Relaxed structures: Pmn21 AgCd2GaS4(100) on F-43m AlAs(110)

3 cells of AgCd2GaS4(100) on 6 of AlAs(110), with [010] along [1-1-2]; the film is strained by +0.6% and −1.0% in the plane and +0.4% along its normal. The learned potential PET-MAD placed the film on the substrate, for up to three pairs of terminations. DFT then relaxed up to 6 Å on each side of the interface, with the rest of the substrate held and the rest of the film rigid, and the same atoms of each slab alone.

The strained slab of Pmn21 AgCd2GaS4(100) alone (18 Ag, 36 Cd, 18 Ga and 72 S atoms), relaxed in r2SCAN+rVV10:
144
Lattice="4.0073 5.6672 0 -16.0292 11.3344 0 0 0 38.4" pbc="T T F"
S 0.955 7.788 7.667
S -4.387 11.566 7.667
S -9.732 15.345 7.666
S 1.1 2.403 8.235
S -4.245 6.183 8.237
S -9.587 9.961 8.236
Cd -4.65 3.716 8.533
Cd -9.992 7.494 8.534
Cd -15.338 11.272 8.531
Cd -1.182 3.347 8.598
Cd -6.525 7.127 8.596
Cd -11.868 10.905 8.597
Ag 0.955 6.894 10.018
Ag -4.388 10.672 10.018
Ag -9.732 14.451 10.018
S 2.838 5.068 10.131
S -1.176 5.348 10.115
Ga -3.083 6.62 10.123
S -2.505 8.845 10.132
S -6.519 9.126 10.115
Ga -8.425 10.398 10.123
S -7.849 12.624 10.133
S -11.863 12.904 10.115
Ga -13.768 14.177 10.123
S 1.074 2.433 12.043
S -4.27 6.211 12.043
S -9.613 9.989 12.043
Cd -5.107 3.809 12.135
Cd -10.451 7.588 12.135
Cd -15.794 11.366 12.135
Cd -0.974 3.935 12.19
Cd -6.317 7.713 12.19
Cd -11.66 11.492 12.19
S -3.004 2.379 12.297
S -8.348 6.157 12.297
S -13.691 9.935 12.297
S -0.848 5.429 14.202
S 2.847 5.484 14.203
Ag -3.021 6.765 14.207
Ga 0.983 6.786 14.205
S -6.191 9.207 14.202
S -2.497 9.262 14.203
Ag -8.364 10.543 14.207
Ga -4.36 10.564 14.205
S -11.534 12.985 14.202
S -7.84 13.04 14.203
Ag -13.707 14.322 14.207
Ga -9.703 14.342 14.205
S -3.027 2.375 16.107
S -8.37 6.154 16.107
S -13.713 9.932 16.107
Cd -1.013 3.927 16.226
Cd -6.356 7.705 16.226
Cd -11.699 11.483 16.226
Cd -5.089 3.848 16.271
Cd -10.433 7.627 16.271
Cd -15.776 11.405 16.271
S 1.069 2.473 16.382
S -4.274 6.251 16.382
S -9.617 10.029 16.382
S 2.882 5.076 18.285
S -1.237 5.349 18.287
Ga -3.091 6.666 18.286
Ag 0.924 6.707 18.289
S -2.461 8.854 18.285
S -6.58 9.127 18.287
Ga -8.434 10.444 18.286
Ag -4.419 10.485 18.289
S -7.805 12.632 18.285
S -11.923 12.905 18.287
Ga -13.777 14.223 18.286
Ag -9.762 14.263 18.289
S 1.074 2.472 20.192
S -4.269 6.25 20.192
S -9.612 10.029 20.192
Cd -5.091 3.851 20.299
Cd -1.011 3.92 20.346
Cd -10.434 7.629 20.299
Cd -6.354 7.699 20.346
Cd -15.778 11.407 20.299
Cd -11.697 11.477 20.346
S -3.028 2.375 20.467
S -8.371 6.153 20.467
S -13.714 9.931 20.467
S -0.848 5.429 22.366
S 2.847 5.484 22.368
Ag -3.021 6.765 22.372
Ga 0.983 6.786 22.369
S -6.191 9.207 22.366
S -2.497 9.262 22.368
Ag -8.364 10.543 22.372
Ga -4.36 10.564 22.369
S -11.534 12.985 22.366
S -7.84 13.04 22.368
Ag -13.707 14.322 22.372
Ga -9.703 14.342 22.369
S -3.027 2.375 24.271
S -8.37 6.154 24.271
S -13.713 9.932 24.271
Cd -5.089 3.848 24.436
Cd -1.013 3.927 24.39
Cd -10.433 7.627 24.436
Cd -6.356 7.705 24.39
Cd -15.776 11.405 24.436
Cd -11.699 11.483 24.39
S 1.069 2.473 24.547
S -4.274 6.251 24.547
S -9.617 10.029 24.547
Ag 0.899 6.622 26.379
Ga -3.087 6.667 26.442
Ga -8.431 10.445 26.442
Ag -4.444 10.4 26.379
Ga -13.774 14.223 26.442
Ag -9.787 14.178 26.379
S 2.914 5.079 26.469
S -1.265 5.303 26.473
S -2.429 8.857 26.469
S -6.608 9.082 26.473
S -7.772 12.635 26.469
S -11.951 12.86 26.473
S 1.066 2.473 28.336
S -4.277 6.251 28.336
S -9.621 10.029 28.336
S -3.025 2.376 28.546
S -8.368 6.154 28.546
S -13.711 9.932 28.546
Cd -5.12 3.848 28.56
Cd -1.011 3.931 28.611
Cd -10.464 7.627 28.56
Cd -6.354 7.709 28.611
Cd -15.807 11.405 28.56
Cd -11.697 11.487 28.611
Ga 1.021 6.352 30.008
Ag -2.568 7.078 30.002
Ga -4.322 10.13 30.008
Ag -7.911 10.857 30.002
Ga -9.665 13.908 30.008
Ag -13.254 14.635 30.002
S -0.839 5.4 30.639
S -6.182 9.178 30.639
S -11.525 12.956 30.639
S 2.96 5.676 30.734
S -2.383 9.454 30.734
S -7.726 13.232 30.734

The interface (18 Ag, 54 Al, 54 As, 36 Cd, 18 Ga and 72 S atoms), relaxed in r2SCAN+rVV10:
252
Lattice="4.0073 5.6672 0 -16.0292 11.3344 0 0 0 56" pbc="T T F"
As -2.008 4.08 7.454
As 2 4.08 7.454
As -10.022 9.747 7.454
As -6.015 9.747 7.454
As -2.008 9.747 7.454
As -10.022 15.415 7.454
Al -4.011 5.238 8.133
Al -0.003 5.238 8.133
Al -12.025 10.905 8.133
Al -8.018 10.905 8.133
Al -4.011 10.905 8.133
Al -12.025 16.573 8.133
Al -2.003 2.849 9.576
Al 2.004 2.849 9.576
Al -10.018 8.516 9.576
Al -6.01 8.516 9.576
Al -2.003 8.516 9.576
Al -10.018 14.183 9.576
As -0.001 1.425 9.689
As -8.015 7.093 9.689
As -4.008 7.093 9.689
As -0.001 7.093 9.689
As -12.023 12.76 9.689
As -8.015 12.76 9.689
As -2.003 4.222 11.652
As 2.005 4.222 11.652
Al -4.006 5.652 11.692
Al 0.001 5.652 11.692
As -10.017 9.889 11.652
As -6.01 9.889 11.652
As -2.003 9.889 11.652
Al -12.02 11.32 11.692
Al -8.013 11.32 11.692
Al -4.006 11.32 11.692
As -10.017 15.556 11.652
Al -12.02 16.987 11.692
As 0 1.417 13.675
Al -2.004 2.834 13.675
Al 2.004 2.834 13.675
As -8.015 7.084 13.675
As -4.007 7.084 13.675
As 0 7.084 13.675
Al -10.018 8.501 13.675
Al -6.011 8.501 13.675
Al -2.004 8.501 13.675
As -12.022 12.751 13.675
As -8.015 12.751 13.675
Al -10.018 14.168 13.675
Al 0 0 15.678
As -6.011 4.25 15.678
As -2.004 4.25 15.678
As 2.004 4.25 15.678
Al -8.015 5.667 15.678
Al -4.007 5.667 15.678
Al 0 5.667 15.678
As -14.026 9.918 15.678
As -10.018 9.918 15.678
As -6.011 9.918 15.678
Al -12.022 11.334 15.678
Al -8.015 11.334 15.678
As 0 1.417 17.682
Al -2.004 2.834 17.682
Al 2.004 2.834 17.682
As -8.015 7.084 17.682
As -4.007 7.084 17.682
As 0 7.084 17.682
Al -10.018 8.501 17.682
Al -6.011 8.501 17.682
Al -2.004 8.501 17.682
As -12.022 12.751 17.682
As -8.015 12.751 17.682
Al -10.018 14.168 17.682
As 2.025 4.295 19.65
As -2.018 4.228 19.663
Al -4.046 5.612 19.68
Al -0.016 5.641 19.65
As -2.038 9.843 19.711
As -10.017 9.931 19.712
As -14 9.97 19.669
Al -8 11.312 19.659
Al -4.015 11.285 19.655
Al -15.997 11.374 19.698
Al -12.006 11.388 19.704
As -6.019 9.866 19.754
Al -2.011 2.788 21.649
As 0.004 7.024 21.64
Al -9.97 8.398 21.637
As -11.976 12.919 21.637
As -8.056 12.862 21.555
As 0.059 1.465 21.7
Al 2.025 2.947 21.675
As -8.022 6.96 21.678
Al -2.066 8.33 21.674
Al -6.031 8.35 21.738
Al -9.985 14.359 21.75
As -4.078 6.901 21.762
As -10.071 10.09 23.438
Al -7.998 11.45 23.475
As -2.01 4.122 23.626
Al -0.105 5.576 23.602
As -5.968 10.053 23.562
Al -12.103 11.528 23.606
As 2.089 4.423 23.678
Al -4.076 5.335 23.714
As -2.132 9.613 23.728
Al -15.835 11.44 23.736
Al -7.908 5.721 23.843
As -13.935 9.94 23.851
S -0.271 6.854 25.462
Ga -2.311 7.932 25.538
S -11.981 12.862 25.548
S 0.315 1.526 25.57
S -4.185 6.542 25.639
Ga -13.821 14.259 25.561
Ag -7.415 7.108 25.735
S -10.05 9.617 25.708
Ag -1.912 2.924 25.796
S -6.422 9.46 25.756
Ga -8.154 11.174 25.887
Ag -12.523 10.045 26.064
S 2.285 4.182 27.515
Cd -4.439 4.799 27.544
S -2.432 8.825 27.628
Cd -4.694 9.915 27.59
Cd -10.466 13.367 27.577
Cd 0.428 5.929 27.697
Cd -10.241 7.928 27.713
Cd -15.821 11.528 27.717
S -8.269 12.136 27.904
S -2.848 2.812 28.061
S -8.116 6.66 28.092
S -13.762 10.128 28.155
Ag -2.758 7.235 29.601
S 0.204 1.767 29.71
S -6.122 9.258 29.691
S -10.43 9.425 29.735
Ga -1.532 3.231 29.82
S -0.897 5.427 29.77
S -4.904 5.828 29.841
Ga -12.285 10.728 29.794
S -11.653 12.902 29.776
Ga -6.793 7.09 29.878
Ag -13.661 14.455 29.906
Ag -8.214 10.601 29.974
S -2.738 2.823 31.697
S -8.081 6.601 31.697
S -13.424 10.379 31.697
Cd 0.478 6.074 31.815
Cd -4.865 9.852 31.815
Cd -10.208 13.63 31.815
Cd -4.814 4.276 31.861
Cd -10.158 8.055 31.861
Cd -15.501 11.833 31.861
S 2.542 4.596 31.972
S -2.801 8.374 31.972
S -8.144 12.152 31.972
S 0.693 2.019 33.875
Ag -1.497 3.321 33.879
S -4.651 5.797 33.875
S -0.937 5.811 33.877
Ag -6.84 7.099 33.879
Ga -2.798 7.12 33.876
S -9.994 9.575 33.875
S -6.28 9.589 33.877
Ag -12.183 10.877 33.879
Ga -8.141 10.898 33.876
S -11.624 13.368 33.877
Ga -13.484 14.676 33.876
S 2.545 4.591 35.782
S -2.798 8.369 35.782
S -8.142 12.148 35.782
Cd -4.817 4.277 35.889
Cd 0.485 6.074 35.936
Cd -10.16 8.056 35.889
Cd -4.858 9.852 35.936
Cd -15.503 11.834 35.889
Cd -10.202 13.63 35.936
S -2.738 2.824 36.057
S -8.081 6.602 36.057
S -13.425 10.38 36.057
S 0.296 1.916 37.958
Ga -1.552 3.239 37.959
S -0.884 5.418 37.956
S -5.047 5.694 37.958
Ga -6.895 7.017 37.959
Ag -2.868 7.021 37.962
S -6.227 9.196 37.956
S -10.39 9.473 37.958
Ga -12.239 10.796 37.959
Ag -8.211 10.799 37.962
S -11.57 12.974 37.956
Ag -13.554 14.578 37.962
S -2.738 2.823 39.861
S -8.081 6.601 39.861
S -13.424 10.379 39.861
Cd -4.814 4.276 40.025
Cd 0.478 6.074 39.98
Cd -10.158 8.055 40.025
Cd -4.865 9.852 39.98
Cd -15.501 11.833 40.025
Cd -10.208 13.63 39.98
S 2.542 4.596 40.137
S -2.801 8.374 40.137
S -8.144 12.152 40.137
S 0.693 2.019 42.04
Ag -1.497 3.321 42.043
S -4.651 5.797 42.04
S -0.937 5.811 42.041
Ag -6.84 7.099 42.043
Ga -2.798 7.12 42.04
S -9.994 9.575 42.04
S -6.28 9.589 42.041
Ag -12.183 10.877 42.043
Ga -8.141 10.898 42.04
S -11.624 13.368 42.041
Ga -13.484 14.676 42.04
S 2.564 4.603 43.949
S -2.779 8.381 43.949
S -8.122 12.159 43.949
Cd -4.768 4.283 44.037
Cd -10.111 8.061 44.037
Cd -15.454 11.839 44.037
Cd 0.463 6.034 44.108
Cd -4.88 9.812 44.108
Cd -10.223 13.59 44.108
S -2.726 2.773 44.211
S -8.069 6.551 44.211
S -13.412 10.329 44.211
S 0.374 1.905 46.123
Ga -1.528 3.182 46.126
S -0.944 5.406 46.111
S -4.969 5.683 46.123
Ga -6.871 6.96 46.126
S -6.287 9.184 46.111
S -10.312 9.461 46.123
Ga -12.214 10.739 46.126
S -11.63 12.962 46.111
Ag -2.833 7.218 46.229
Ag -8.176 10.996 46.229
Ag -13.519 14.774 46.229
Cd -4.969 3.68 47.635
Cd -10.313 7.458 47.635
Cd -15.656 11.236 47.635
Cd 0.914 5.944 47.718
Cd -4.429 9.723 47.718
Cd -9.772 13.501 47.718
S -2.689 2.745 48.014
S -8.032 6.523 48.014
S -13.375 10.301 48.014
S 2.512 4.35 48.577
S -2.831 8.128 48.577
S -8.174 11.906 48.577

The strained slab of Pmn21 AgCd2GaS4(100) alone (18 Ag, 36 Cd, 18 Ga and 72 S atoms), relaxed in r2SCAN+rVV10:
144
Lattice="4.0073 5.6672 0 -16.0292 11.3344 0 0 0 38.4" pbc="T T F"
S -0.866 5.991 7.675
S -6.21 9.77 7.675
S -11.553 13.548 7.675
S 0.677 1.937 7.761
S -4.666 5.715 7.761
S -10.009 9.493 7.761
Ag -1.044 3.62 8.401
Ga -2.81 6.676 8.388
Ag -6.387 7.399 8.401
Ga -8.153 10.455 8.388
Ag -11.73 11.177 8.401
Ga -13.496 14.233 8.388
Cd -4.846 4.25 9.792
S 2.489 4.592 9.85
Cd 0.396 6.061 9.849
Cd -10.189 8.029 9.792
S -2.855 8.37 9.85
Cd -4.947 9.84 9.849
Cd -15.532 11.807 9.792
S -8.197 12.148 9.849
Cd -10.29 13.618 9.849
S -2.764 2.801 10.066
S -8.107 6.58 10.066
S -13.45 10.357 10.066
S 0.249 1.847 11.923
S -0.917 5.399 11.937
S -5.094 5.625 11.923
S -6.26 9.178 11.936
S -10.437 9.403 11.923
S -11.603 12.956 11.936
Ga -1.571 3.209 11.961
Ag -2.929 6.946 12.007
Ga -6.914 6.987 11.961
Ag -8.272 10.724 12.007
Ga -12.258 10.765 11.961
Ag -13.615 14.502 12.007
S -2.766 2.801 13.851
S -8.109 6.579 13.851
S -13.452 10.357 13.851
Cd -4.842 4.254 14.015
Cd 0.45 6.052 13.969
Cd -10.186 8.033 14.015
Cd -4.893 9.83 13.969
Cd -15.529 11.811 14.015
Cd -10.236 13.608 13.969
S 2.514 4.574 14.126
S -2.829 8.352 14.126
S -8.172 12.13 14.126
S 0.665 1.997 16.029
Ag -1.525 3.299 16.032
S -4.679 5.775 16.029
S -0.965 5.789 16.031
Ag -6.868 7.077 16.032
Ga -2.826 7.098 16.03
S -10.021 9.553 16.029
S -6.308 9.568 16.031
Ag -12.211 10.855 16.032
Ga -8.169 10.876 16.03
S -11.652 13.346 16.031
Ga -13.512 14.654 16.03
S 2.517 4.569 17.936
S -2.826 8.347 17.936
S -8.17 12.126 17.936
Cd -4.845 4.255 18.043
Cd -10.188 8.034 18.043
Cd -15.531 11.812 18.043
Cd 0.457 6.052 18.09
Cd -4.886 9.83 18.09
Cd -10.23 13.608 18.09
S -2.766 2.802 18.211
S -8.109 6.58 18.211
S -13.453 10.358 18.211
S 0.268 1.894 20.111
Ga -1.58 3.217 20.113
S -0.912 5.396 20.11
S -5.075 5.673 20.111
Ga -6.923 6.995 20.113
Ag -2.896 6.999 20.115
S -6.255 9.174 20.11
S -10.418 9.451 20.111
Ga -12.267 10.774 20.113
Ag -8.239 10.777 20.115
S -11.598 12.952 20.11
Ag -13.582 14.556 20.115
S -2.766 2.801 22.015
S -8.109 6.579 22.015
S -13.452 10.357 22.015
Cd 0.45 6.052 22.134
Cd -4.893 9.83 22.134
Cd -10.236 13.608 22.134
Cd -4.842 4.254 22.179
Cd -10.186 8.033 22.179
Cd -15.529 11.811 22.179
S 2.514 4.574 22.29
S -2.829 8.352 22.29
S -8.172 12.13 22.29
S 0.665 1.997 24.194
Ag -1.525 3.299 24.197
S -4.679 5.775 24.194
S -0.965 5.789 24.195
Ag -6.868 7.077 24.197
Ga -2.826 7.098 24.194
S -10.021 9.553 24.194
S -6.308 9.568 24.195
Ag -12.211 10.855 24.197
Ga -8.169 10.876 24.194
S -11.652 13.346 24.195
Ga -13.512 14.654 24.194
S 2.536 4.581 26.103
S -2.807 8.359 26.103
S -8.15 12.137 26.103
Cd -4.796 4.261 26.191
Cd -10.139 8.039 26.191
Cd -15.482 11.817 26.191
Cd 0.435 6.012 26.261
Cd -4.908 9.79 26.261
Cd -10.251 13.568 26.261
S -2.754 2.751 26.365
S -8.097 6.529 26.365
S -13.44 10.307 26.365
S 0.346 1.883 28.277
Ga -1.556 3.16 28.279
S -0.972 5.384 28.265
S -4.997 5.661 28.277
Ga -6.899 6.939 28.279
S -6.315 9.162 28.265
S -10.34 9.439 28.277
Ga -12.242 10.717 28.279
S -11.658 12.94 28.265
Ag -2.861 7.196 28.383
Ag -8.204 10.974 28.383
Ag -13.547 14.753 28.383
Cd -4.997 3.658 29.789
Cd -10.341 7.436 29.789
Cd -15.684 11.214 29.789
Cd 0.886 5.922 29.872
Cd -4.457 9.7 29.872
Cd -9.8 13.479 29.872
S -2.717 2.723 30.167
S -8.06 6.501 30.167
S -13.403 10.279 30.167
S 2.484 4.328 30.73
S -2.859 8.106 30.73
S -8.202 11.884 30.73
